Relaxed structures: amorphous Hf38Al29Zr25Lu8 oxide

A learned potential made each cell by melting and quenching, and DFT then relaxed it at 0 K.

A cell of the glass, with its volume free (Al11Hf14Lu3O67Zr9), relaxed in r2SCAN+rVV10:
104
Lattice="10.7492 0 0 0 10.7492 0 0 0 10.7492" pbc="T T T"
O 5.773 9.523 0.304
Zr 8.664 6.031 0.36
Al 2.752 6.581 0.438
O 3.518 8.348 0.44
O 9.192 1.983 0.543
O 6.728 1.363 0.56
O 1.175 2.346 0.677
O 7.087 7.343 0.702
O 4.554 6.05 0.756
Lu 10.523 8.979 0.82
O 2.106 5.026 1.099
Hf 5.024 0.514 1.184
O 1.421 7.466 1.425
O 1.566 10.16 1.528
Zr 5.294 7.797 1.603
O 3.227 1.287 1.702
O 9.303 4.74 1.802
O 9.615 7.349 1.782
Hf 2.684 3.26 1.86
O 4.819 3.464 1.866
O 8.934 10 2.03
Hf 8.188 1.236 2.08
Al 2.552 8.742 2.084
Lu 0.401 5.714 2.409
O 4.221 9.855 2.537
O 7.552 3.059 2.772
O 3.652 7.437 2.846
O 6.155 0.828 2.885
O 1.127 3.583 3.144
O 6.449 8.403 3.2
Al 8.286 4.66 3.344
Hf 8.561 8.407 3.331
Hf 2.725 0.413 3.545
Hf 5.731 2.974 3.66
O 8.683 6.434 3.774
O 9.166 1.458 3.936
O 1.927 9.063 3.898
O 3.48 2.412 3.952
O 6.634 4.843 4.088
O 0.861 0.664 4.279
O 3.373 5.218 4.399
O 0.831 6.301 4.436
Hf 5.78 10.017 4.361
Hf 10.735 2.651 4.494
Hf 2.679 7.055 4.542
O 9.546 4.286 4.579
O 10.094 8.524 4.691
O 7.815 9.833 4.73
O 3.945 10.628 5.027
Al 0.638 9.749 5.126
O 6.429 1.353 5.205
Zr 9.794 6.393 5.546
O 5.184 3.637 5.585
Zr 8.43 0.699 5.739
Hf 3.149 3.772 5.676
Al 6.51 5.167 5.859
O 1.469 2.671 5.973
O 7.779 6.539 6.115
O 5.596 9.013 6.1
O 3.206 7.908 6.198
O 9.806 2.254 6.414
O 1.817 10.267 6.483
O 10.132 10.465 6.53
O 5.449 6.335 6.739
Al 3.67 9.839 6.723
O 7.317 3.831 6.762
Al 6.639 7.755 6.79
Hf 5.849 2.201 6.995
O 10.068 4.961 7.07
Al 8.977 3.609 7.239
O 2.537 5.25 7.192
O 0.023 7.394 7.246
Hf 0.85 1.182 7.273
O 4.703 0.514 7.509
O 7.611 1.169 7.532
O 3.847 2.932 7.533
O 7.79 8.568 7.843
Zr 3.866 6.949 7.938
Lu 9.912 9.084 8.245
O 3.405 8.989 8.334
Zr 0.698 5.803 8.392
O 2.35 1.14 8.575
Al 3.062 4.025 8.717
Al 4.066 1.544 8.9
O 8.902 3.222 8.94
O 1.3 3.832 8.921
O 4.419 5.148 9.037
O 10.743 1.429 9.142
O 5.873 2.323 9.1
O 5.488 7.944 9.064
O 2.272 6.622 9.453
Zr 7.834 1.571 9.585
O 8.334 10.364 9.74
Hf 7.302 8.653 9.82
Al 4.316 9.199 9.802
O 0.61 9.749 9.75
O 9.209 7.809 9.966
O 10.32 5.308 10.067
O 3.906 0.194 10.183
O 3.614 2.959 10.171
Hf 10.536 3.199 10.211
Zr 1.673 0.587 10.441
O 7.199 4.74 10.605
Zr 5.298 4.312 10.663

A cell of the glass, with its volume free (Al11Hf14Lu3O67Zr9), relaxed in r2SCAN+rVV10:
104
Lattice="10.7107 0 0 0 10.7107 0 0 0 10.7107" pbc="T T T"
Al 5.467 6.821 0.274
O 3.69 6.895 0.271
Al 1.1 10.528 0.369
O 7.673 10.621 0.541
Hf 5.826 1.006 0.717
Zr 8.654 3.26 0.744
O 3.816 1.157 0.79
O 8.96 6.732 0.804
O 1.075 6.927 0.763
O 2.263 9.286 0.928
O 10.536 4.199 1.045
O 3.231 4.287 1.538
O 1.156 1.021 1.7
Hf 1.454 2.995 1.686
O 5.937 6.272 1.887
O 5.825 2.65 2.059
O 8.08 4.41 2.27
O 5.756 10.566 2.378
Al 4.257 3.286 2.549
O 7.674 8.456 2.479
Zr 8.055 10.32 2.5
O 8.456 1.901 2.594
Zr 8.005 6.478 2.617
Lu 2.08 7.69 2.648
Lu 3.051 0.155 2.715
O 2.899 2.376 3.194
O 4.262 8.322 3.164
O 9.892 10.421 3.328
O 0.535 3.216 3.555
O 1.685 9.486 3.597
Hf 7.007 3.307 3.674
Hf 4.956 6.401 3.729
O 2.977 6.164 3.797
O 4.869 4.12 3.935
Hf 9.975 1.677 4.083
O 6.901 5.267 4.224
Hf 5.597 9.562 4.226
O 8.958 6.667 4.339
O 7.345 10.648 4.42
O 0.807 7.341 4.549
O 4.067 0.013 4.683
Al 1.921 2.856 4.746
O 6.308 7.71 4.676
O 1.142 0.987 4.816
Zr 0.187 9.476 4.891
O 8.592 2.858 5.086
O 6.043 2.278 5.287
Al 2.169 6.345 5.386
O 2.58 4.472 5.586
Al 10.159 6.673 5.63
O 9.565 0.544 5.795
O 3.201 2.145 5.837
O 4.925 5.926 5.773
Zr 7.242 6.326 5.932
Zr 4.633 3.738 6.106
Zr 7.517 1.012 6.224
O 0.547 3.012 6.196
Al 4.404 0.818 6.293
O 9.72 8.274 6.264
O 9.006 5.458 6.546
O 5.798 10.286 6.483
O 0.78 5.921 6.56
O 3.042 7.424 6.587
O 1.196 9.661 6.74
Hf 1.303 1.025 6.875
Hf 9.444 3.599 6.981
O 6.305 4.766 7.259
O 6.551 7.521 7.444
O 3.234 0.069 7.513
O 4.977 2.137 7.615
Hf 1.688 4.438 7.568
Al 2.799 8.945 7.601
O 7.877 2.704 7.682
Hf 4.727 6.572 7.688
O 3.687 4.727 7.917
O 7.559 0.284 8.076
O 2.109 2.467 8.134
O 10.428 1.179 8.199
Lu 10.423 8.757 8.264
O 4.378 8.45 8.435
Hf 6.296 9.375 8.473
O 10.629 3.923 8.674
Hf 6.503 3.649 8.988
O 1.756 8.431 8.966
O 9.652 6.92 9.094
O 8.368 9.105 9.089
Hf 3.65 1.391 9.317
O 1.802 5.598 9.345
Al 0.685 2.233 9.414
O 5.255 0.088 9.619
Hf 8.833 0.471 9.675
O 1.77 0.679 9.72
O 5.362 5.564 9.671
O 4.736 3.076 9.997
O 8.053 4.514 9.987
Al 8.323 7.639 10.12
O 6.563 7.932 10.232
O 7.273 2.108 10.3
Zr 3.443 4.734 10.27
O 1.929 3.164 10.429
Zr 10.618 5.7 10.368
O 10.331 9.917 10.359
Al 2.279 7.871 10.52
O 10.015 1.94 10.591

A cell of the glass, with its volume free (Al9Hf13Lu3O62Zr9), relaxed in r2SCAN+rVV10:
96
Lattice="10.6288 0 0 0 10.6288 0 0 0 10.6288" pbc="T T T"
O 9.662 1.493 0.154
Hf 9.778 5.335 0.216
Al 3.141 10.439 0.214
Hf 4.245 3.159 0.316
O 7.613 5.198 0.348
Hf 2.515 6.997 0.383
Al 0.3 9.829 0.354
O 1.51 0.483 0.467
O 3.471 5.161 0.619
Hf 0.649 2.324 1.237
O 6.275 7.497 1.24
O 1.123 8.433 1.194
O 9.492 9.452 1.405
Hf 8.351 0.554 1.539
O 2.861 2.393 1.582
O 9.55 3.88 1.782
O 3.776 9.938 1.756
O 9.791 6.424 1.96
O 5.108 3.98 2.073
Zr 7.176 4.008 2.063
O 3.576 7.356 2.118
Al 10.287 8.059 2.205
Hf 5.316 8.832 2.324
O 1.607 5.589 2.367
O 10.068 1.169 2.5
O 6.888 10.102 2.548
O 7.371 2.035 2.586
Hf 3.599 5.302 2.731
O 1.039 2.996 3.232
Zr 10.587 4.927 3.333
Lu 2.452 9.013 3.399
Hf 3.058 1.925 3.569
O 4.727 1.014 3.732
O 1.767 0.41 3.786
O 7.221 4.801 3.809
O 0.4 8.35 3.762
O 4.648 8.847 4.14
Hf 6.636 0.842 4.2
O 4.599 6.082 4.23
O 3.574 3.762 4.311
Zr 10.62 1.506 4.397
O 9.565 6.201 4.52
O 8.74 0.734 4.648
O 1.321 5.476 4.973
Al 4.466 7.506 5.282
O 2.576 7.838 5.303
O 10.163 3.315 5.352
Lu 5.758 4.525 5.398
O 6.274 2.338 5.528
Hf 0.553 7.319 5.523
O 6.981 9.962 5.554
O 6.292 7.165 5.692
O 2.12 2.095 5.806
Hf 8.167 6.542 5.923
O 9.304 8.36 5.927
Al 8.877 10.09 5.893
Zr 2.341 4.19 5.987
O 0.064 0.067 6.055
O 7.756 4.725 6.73
O 3.915 5.226 6.655
O 9.95 6.116 7.045
O 4.511 8.311 6.952
Al 6.246 2.047 7.239
Hf 9.754 4.055 7.202
Zr 6.397 9.003 7.239
Zr 1.334 0.945 7.272
O 1.014 8.057 7.405
O 1.19 4.348 7.688
O 8.44 10.083 7.659
O 5.517 3.577 7.777
O 5.788 0.477 7.859
O 7.611 7.499 7.879
Zr 2.844 8.363 8.02
O 2.647 10.383 8.04
O 10.465 2.044 8.054
O 7.814 2.333 8.056
Lu 9.684 8.123 8.295
Al 4.342 5.051 8.369
O 3.094 6.358 8.943
Hf 9.021 0.916 8.969
Zr 7.12 4.106 9.111
O 9.149 4.356 9.13
O 5.813 5.747 9.105
O 3.334 3.762 9.191
Al 1.782 4.751 9.346
O 10.408 9.931 9.323
O 5.978 8.999 9.392
Al 5.823 0.152 9.598
O 0.868 6.211 10.06
Zr 6.953 7.198 10.079
O 8.974 7.208 10.114
O 3.019 8.788 10.064
O 7.417 0.451 10.317
O 4.4 0.94 10.312
O 6.215 3.03 10.531
O 0.806 3.792 10.53

A cell of the glass, with its volume free (Al11Hf14Lu3O67Zr9), relaxed in r2SCAN+rVV10:
104
Lattice="10.647 0 0 0 10.647 0 0 0 10.647" pbc="T T T"
O 8.667 5.3 0.244
Hf 5.986 9.326 0.202
O 3.101 3.648 0.709
O 4.474 10.379 0.904
O 1.66 0.581 0.983
Al 9.408 8.253 0.993
Zr 8.446 1.027 1.091
O 2.137 8.366 1.077
O 0.022 6.923 1.21
Al 4.943 1.75 1.318
Zr 4.321 5.197 1.339
Al 1.968 2.339 1.351
O 9.621 2.616 1.418
O 9.462 9.91 1.624
O 6.535 1.091 1.885
Al 9.187 5.667 1.875
O 5.248 3.524 2.098
O 6.457 8.929 2.155
Hf 2.906 10.119 2.157
O 3.435 1.647 2.318
O 8.432 7.207 2.339
O 8.133 4.322 2.644
O 2.563 5.552 2.668
O 5.703 6.061 2.724
Hf 1.524 7.246 2.71
O 1.061 3.022 2.776
Al 6.813 7.48 3.233
O 8.763 1.124 3.306
O 10.302 5.347 3.268
Hf 9.553 3.042 3.414
O 3.113 8.304 3.374
O 1.434 10.51 3.492
Hf 6.425 4.235 3.631
Hf 10.14 10.145 3.629
Zr 6.602 10.559 3.604
O 0.017 8.171 3.703
O 4.495 10.472 3.767
O 6.006 2.185 4.239
Hf 1.52 4.401 4.178
O 8.26 9.213 4.213
Lu 3.787 1.808 4.535
O 7.556 6.386 4.621
O 5.98 8.488 4.634
Hf 9.534 6.847 4.749
O 3.319 4.001 4.858
O 8.124 3.358 5.049
O 0.007 3.413 5.149
O 1.065 6.252 5.098
Hf 4.004 8.88 5.068
O 10.351 0.238 5.46
O 5.768 4.784 5.496
O 6.933 0.133 5.686
O 2.039 1.739 5.663
O 1.96 8.826 5.775
Al 7.349 8.965 5.868
Hf 6.774 2.173 6.168
O 3.936 7.215 6.342
Al 9.405 3.522 6.419
O 9.266 5.446 6.359
O 8.929 8.079 6.365
O 3.9 10.406 6.438
Zr 1.686 0.088 6.5
O 4.715 2.353 6.52
Zr 4.124 4.391 6.73
Zr 7.095 5.877 6.697
Zr 1.914 7.1 6.786
Al 9.417 0.263 6.88
O 8.758 1.861 7.082
O 6.483 7.929 7.132
O 7.098 3.889 7.536
O 2.349 5.15 7.503
O 0.069 10.122 7.812
O 8.188 10.107 7.878
O 10.103 3.846 8.018
O 5.346 5.691 7.962
O 0.19 7.176 8.004
O 6.381 1.461 8.107
Al 9.981 5.594 8.122
Zr 4.392 0.867 8.281
Hf 4.779 7.688 8.302
O 2.381 0.763 8.388
O 8.298 6.314 8.548
Zr 9.175 8.444 8.519
O 3.972 3.454 8.603
O 2.695 7.919 8.624
Al 7.887 1.021 8.947
O 4.995 9.661 8.932
Hf 6.023 3.471 9.298
Hf 2.294 4.216 9.539
O 0.533 5.392 9.669
Lu 0.797 0.32 9.761
O 9.521 1.134 9.784
O 7.653 2.579 10.071
Lu 9.704 3.466 10.112
Hf 1.397 7.267 10.105
O 5.747 7.424 10.095
O 10.557 8.792 10.078
O 4.988 1.902 10.206
Al 7.334 6.318 10.191
O 1.135 2.698 10.267
O 7.36 10.597 10.298
O 3.027 5.956 10.423
O 8.141 8.009 10.396
O 6.015 5.008 10.56

A cell of the glass, with its volume free (Al10Hf14Lu2O64Zr9), relaxed in r2SCAN+rVV10:
99
Lattice="10.7053 0 0 0 10.7053 0 0 0 10.7053" pbc="T T T"
O 3.818 10.313 0.542
O 2.028 1.49 0.62
O 7.983 2.64 0.62
O 9.456 4.995 0.632
Zr 7.631 0.553 0.885
Hf 4.207 1.591 0.853
O 1.13 7.095 1.134
Hf 10.466 8.647 1.086
O 5.417 3.466 1.226
O 2.398 4.02 1.182
Hf 0.694 5.101 1.251
O 9.671 10.525 1.341
O 0.069 3.142 1.798
Al 9.018 3.33 1.93
O 7.142 9.452 1.853
O 5.746 0.747 2.005
O 5.952 7.139 2
Zr 5.032 9.521 1.962
Al 1.686 2.452 2.139
O 9.114 7.395 2.227
Al 7.46 7.883 2.488
O 3.524 2.263 2.689
O 3.854 8.066 2.944
O 8.784 1.79 3
O 0.578 9.144 2.979
O 8.653 4.684 3.129
Hf 10.213 0.33 3.201
O 3.878 5.398 3.233
O 1.373 1.011 3.304
Zr 5.096 3.655 3.295
O 0.649 5.652 3.293
Al 9.655 6.14 3.41
O 3.781 10.457 3.563
O 1.504 3.299 4.048
O 6.259 5.243 3.989
Zr 2.349 8.988 3.969
Zr 5.1 6.9 4.118
O 6.915 7.914 4.187
O 6.682 2.783 4.345
O 8.826 10.145 4.27
Hf 3.001 1.408 4.604
Al 7.651 4.337 4.641
Hf 2.454 5.025 4.581
O 9.335 6.898 4.947
O 3.823 3.36 4.96
Hf 7.958 1.362 5.169
O 2.239 7.225 5.178
O 9.082 3.479 5.334
O 10.171 1.123 5.456
Zr 8.283 8.68 5.544
O 2.033 10.124 5.593
Hf 0.275 3.039 5.685
O 4.568 8.62 5.696
O 6.859 10.41 5.699
O 4.358 5.812 6.015
O 1.12 4.888 6.143
O 4.283 0.914 6.195
Lu 0.258 7.019 6.332
Al 5.267 10.169 6.349
O 1.862 1.87 6.426
O 7.402 4.853 6.386
O 10.245 9.034 6.512
Zr 0.55 0.048 6.85
O 7.916 1.981 7.019
Hf 3.623 7.488 7.103
Al 8.561 3.61 7.285
O 7.72 8.175 7.332
Hf 5.755 5.078 7.469
O 10.37 3.388 7.636
O 5.306 3.165 7.668
Hf 3.58 2.139 7.768
O 10.034 5.855 7.891
O 1.854 6.632 7.877
Al 0.863 4.769 8.03
O 5.421 9.903 8.102
O 2.474 3.853 8.22
O 5.221 6.961 8.176
O 0.472 0.484 8.723
O 3.076 8.642 8.731
O 7.771 4.308 8.84
O 3.114 0.512 8.932
Hf 6.995 8.87 9.014
Al 4.205 9.841 9.457
O 5.23 4.855 9.583
Hf 9.046 5.95 9.631
O 4.073 2.676 9.841
Zr 1.688 7.488 9.825
O 1.073 5.187 9.859
Al 1.622 0.354 10.033
Zr 6.371 3.134 10.021
O 7.437 7.05 9.95
O 10.175 7.617 10
O 8.056 10.164 9.96
Hf 3.134 4.464 10.061
O 6.025 1.196 10.269
O 5.408 8.794 10.412
O 3.321 6.443 10.48
Lu 5.423 6.692 10.689
O 1.291 9.416 10.65

A cell of the glass, with its volume free (Al11Hf13Lu3O65Zr9), relaxed in r2SCAN+rVV10:
101
Lattice="10.8953 0 0 0 10.8953 0 0 0 10.8953" pbc="T T T"
O 0.997 8.239 0.124
O 4.65 6.334 0.425
Hf 2.753 7.021 0.354
O 10.799 10.836 0.656
Al 6.109 5.185 0.813
Hf 1.334 1.411 0.942
O 7.546 3.947 0.907
Al 8.788 6.919 1.129
Lu 5.619 8.191 1.153
O 5.271 1.515 1.35
Al 3.331 4.125 1.282
Al 10.846 9.145 1.26
O 2.086 5.386 1.351
O 7.079 6.586 1.507
O 9.127 8.68 1.504
O 10.775 2.751 1.558
O 10.136 5.986 1.683
Hf 8.744 2.638 1.879
O 3.494 8.304 1.891
O 4.93 4.382 2.011
O 2.462 2.82 2.077
O 6.466 9.856 2.1
Zr 0.378 4.594 2.489
O 1.993 0.351 2.599
O 7.614 1.301 2.784
O 0.654 8.762 2.826
Hf 5.692 0.685 2.983
Zr 8.349 10.06 3.114
O 9.251 4.016 3.249
Hf 2.526 9.372 3.239
Al 4.861 3.897 3.678
O 9.815 0.369 3.767
O 4.487 2.192 3.959
O 1.094 5.696 3.972
Hf 2.405 1.748 4.106
O 4.216 10.36 4.087
O 1.07 3.173 4.28
O 6.305 4.448 4.43
O 6.876 10.455 4.528
O 8.95 8.833 4.592
O 3.749 4.863 4.671
Lu 0.136 7.497 4.701
Hf 8.259 4.568 4.917
O 9.172 6.349 4.906
O 2.336 8.339 4.917
O 1.56 0.21 5.263
O 5.873 7.74 5.315
Hf 1.801 4.627 5.596
Hf 5.399 9.763 5.612
Zr 10.119 0.014 5.708
Zr 7.886 7.61 5.931
O 9.022 3.172 5.975
Hf 5.201 5.649 6.022
O 2.848 2.439 6.076
O 7.22 5.739 6.348
O 0.037 9.154 6.264
O 0.861 6.24 6.405
O 5.411 0.855 6.569
Zr 2.02 9.514 6.562
O 8.439 0.01 6.725
Al 4.47 2.351 6.833
O 4.04 9.141 6.992
O 5.276 3.907 7.053
O 3.081 5.298 7.142
O 0.678 3.633 7.294
O 10.757 1.195 7.407
Al 9.85 3.03 7.467
O 6.743 9.136 7.521
O 8.85 7.364 7.723
Zr 6.98 0.571 7.992
Hf 1.695 2 7.976
Al 1.761 6.342 7.956
O 5.152 6.487 7.953
O 1.809 8.184 8.147
O 2.25 10.892 8.167
O 8.687 1.994 8.425
O 3.634 2.565 8.431
O 9.137 4.404 8.631
Zr 5.036 8.347 8.621
Al 9.49 6.088 8.81
Hf 4.303 4.707 8.901
O 0.257 6.463 9.011
O 6.315 2.186 9.083
O 4.979 10.675 9.142
Zr 8.191 8.685 9.185
O 10.192 9.453 9.234
Al 0.503 8.198 9.323
O 2.778 6.018 9.463
Al 3.262 10.329 9.516
Zr 9.902 0.666 9.586
O 7.967 10.641 9.594
O 0.732 1.901 9.813
Hf 7.751 3.366 9.778
O 6.162 4.728 9.907
O 6.45 8.307 10.092
O 3.614 8.676 10.076
O 8.839 6.949 10.234
Lu 4.652 1.698 10.331
O 3.718 3.67 10.575
O 2.848 0.538 10.786
O 8.834 1.937 10.867
